Relaxed surfaces of Co2CrGe (Fm-3m)

Miller indices refer to the conventional cell with roughly a = 5.7 Å. A slab's termination, or an adsorbate's site, needn't be the most stable one. Unless it was free, the lattice is the bulk crystal's, which may come from another functional.

A (110) slab (10 Co, 5 Cr and 5 Ge atoms, net moment 22.6 μB), relaxed in r2SCAN:
20
Lattice="4.0219 0 0 0 5.6878 0 0 0 22.3237" pbc="T T F"
Ge 0 0 7.147
Cr 0 2.844 7.145
Co 2.011 1.374 7.159
Co 2.011 4.313 7.159
Cr 2.011 0 9.142
Ge 2.011 2.844 9.129
Co 0 1.411 9.17
Co 0 4.276 9.17
Ge 0 0 11.162
Co 2.011 1.421 11.162
Cr 0 2.844 11.162
Co 2.011 4.267 11.162
Cr 2.011 0 13.182
Co 0 1.411 13.154
Ge 2.011 2.844 13.195
Co 0 4.276 13.154
Ge 0 0 15.176
Co 2.011 1.374 15.165
Cr 0 2.844 15.179
Co 2.011 4.313 15.165

A (110) slab with N added as an adsorbate (20 Co, 10 Cr, 10 Ge and 1 N atoms, net moment 44.2 μB), relaxed in r2SCAN with the first 24 atoms held:
41
Lattice="4.0219 5.6878 0 -4.0219 5.6878 0 0 0 22.3237" pbc="T T F"
Ge 0 0 5.897
Cr 0 2.844 5.895
Co -2.011 4.313 5.909
Co 2.011 4.313 5.909
Ge 0 5.688 5.897
Co -2.011 7.062 5.909
Co 2.011 7.062 5.909
Cr 0 8.532 5.895
Co 0 1.411 7.92
Ge -2.011 2.844 7.879
Ge 2.011 2.844 7.879
Co 0 4.276 7.92
Cr -2.011 5.688 7.892
Cr 2.011 5.688 7.892
Co 0 7.099 7.92
Co 0 9.964 7.92
Ge 0 0 9.912
Cr 0 2.844 9.912
Co -2.011 4.267 9.912
Co 2.011 4.267 9.912
Ge 0 5.688 9.912
Co -2.011 7.109 9.912
Co 2.011 7.109 9.912
Cr 0 8.532 9.912
Ge 2.011 2.844 11.838
Co 0.039 1.432 11.94
Ge -2.011 2.844 11.941
Co 0.039 4.256 11.94
Cr -2.011 5.63 11.94
Cr 2.011 5.746 11.94
Co -0.039 7.12 11.94
Co -0.039 9.943 11.94
Ge 0 0 13.91
Co -2.011 4.214 13.929
Ge 0 5.688 13.91
Co 2.011 7.161 13.929
Cr 0.179 2.844 14.042
Co 2.011 4.549 13.985
Co -2.011 6.826 13.985
Cr -0.179 8.532 14.042
N 2.011 2.844 14.656

A (110) slab with O added as an adsorbate (20 Co, 10 Cr, 10 Ge and 1 O atoms, net moment 45 μB), relaxed in r2SCAN with the first 24 atoms held:
41
Lattice="4.0219 5.6878 0 -4.0219 5.6878 0 0 0 22.3237" pbc="T T F"
Ge 0 0 5.897
Cr 0 2.844 5.895
Co -2.011 4.313 5.909
Co 2.011 4.313 5.909
Ge 0 5.688 5.897
Co -2.011 7.062 5.909
Co 2.011 7.062 5.909
Cr 0 8.532 5.895
Co 0 1.411 7.92
Ge -2.011 2.844 7.879
Ge 2.011 2.844 7.879
Co 0 4.276 7.92
Cr -2.011 5.688 7.892
Cr 2.011 5.688 7.892
Co 0 7.099 7.92
Co 0 9.964 7.92
Ge 0 0 9.912
Cr 0 2.844 9.912
Co -2.011 4.267 9.912
Co 2.011 4.267 9.912
Ge 0 5.688 9.912
Co -2.011 7.109 9.912
Co 2.011 7.109 9.912
Cr 0 8.532 9.912
Cr -2.01 5.689 11.934
Cr 2.012 5.686 11.934
Co -0.003 7.107 11.904
Ge -1.999 8.532 11.888
Ge 2.007 8.532 11.932
Co -0.003 9.956 11.904
Co 0.011 1.44 11.957
Co 0.011 4.247 11.957
Co -1.969 4.322 13.894
Ge -0.017 5.754 13.91
Co 2.053 7.054 13.894
Ge -0.018 11.31 13.91
Cr -0.056 2.844 14.009
Co 1.969 4.326 13.978
Co -2.053 7.049 13.978
Cr 0.04 8.532 13.977
O 1.416 2.844 15.037

A (110) slab (20 Co, 10 Cr and 10 Ge atoms, net moment 45.2 μB), relaxed in r2SCAN with the first 24 atoms held:
40
Lattice="4.0219 5.6878 0 -4.0219 5.6878 0 0 0 22.3237" pbc="T T F"
Ge 0 0 5.897
Cr 0 2.844 5.895
Co -2.011 4.313 5.909
Co 2.011 4.313 5.909
Ge 0 5.688 5.897
Co -2.011 7.062 5.909
Co 2.011 7.062 5.909
Cr 0 8.532 5.895
Co 0 1.411 7.92
Ge -2.011 2.844 7.879
Ge 2.011 2.844 7.879
Co 0 4.276 7.92
Cr -2.011 5.688 7.892
Cr 2.011 5.688 7.892
Co 0 7.099 7.92
Co 0 9.964 7.92
Ge 0 0 9.912
Cr 0 2.844 9.912
Co -2.011 4.267 9.912
Co 2.011 4.267 9.912
Ge 0 5.688 9.912
Co -2.011 7.109 9.912
Co 2.011 7.109 9.912
Cr 0 8.532 9.912
Co 0 1.411 11.904
Ge -2.011 2.844 11.946
Ge 2.011 2.844 11.946
Co 0 4.277 11.904
Cr -2.011 5.687 11.93
Cr 2.011 5.688 11.93
Co 0.001 7.099 11.905
Co 0.001 9.964 11.905
Ge 0 0.002 13.928
Cr -0.001 2.844 13.933
Co -2.012 4.313 13.917
Co 2.012 4.313 13.911
Ge 0 5.686 13.928
Co -2.01 7.062 13.911
Co 2.01 7.063 13.917
Cr 0.002 8.532 13.928
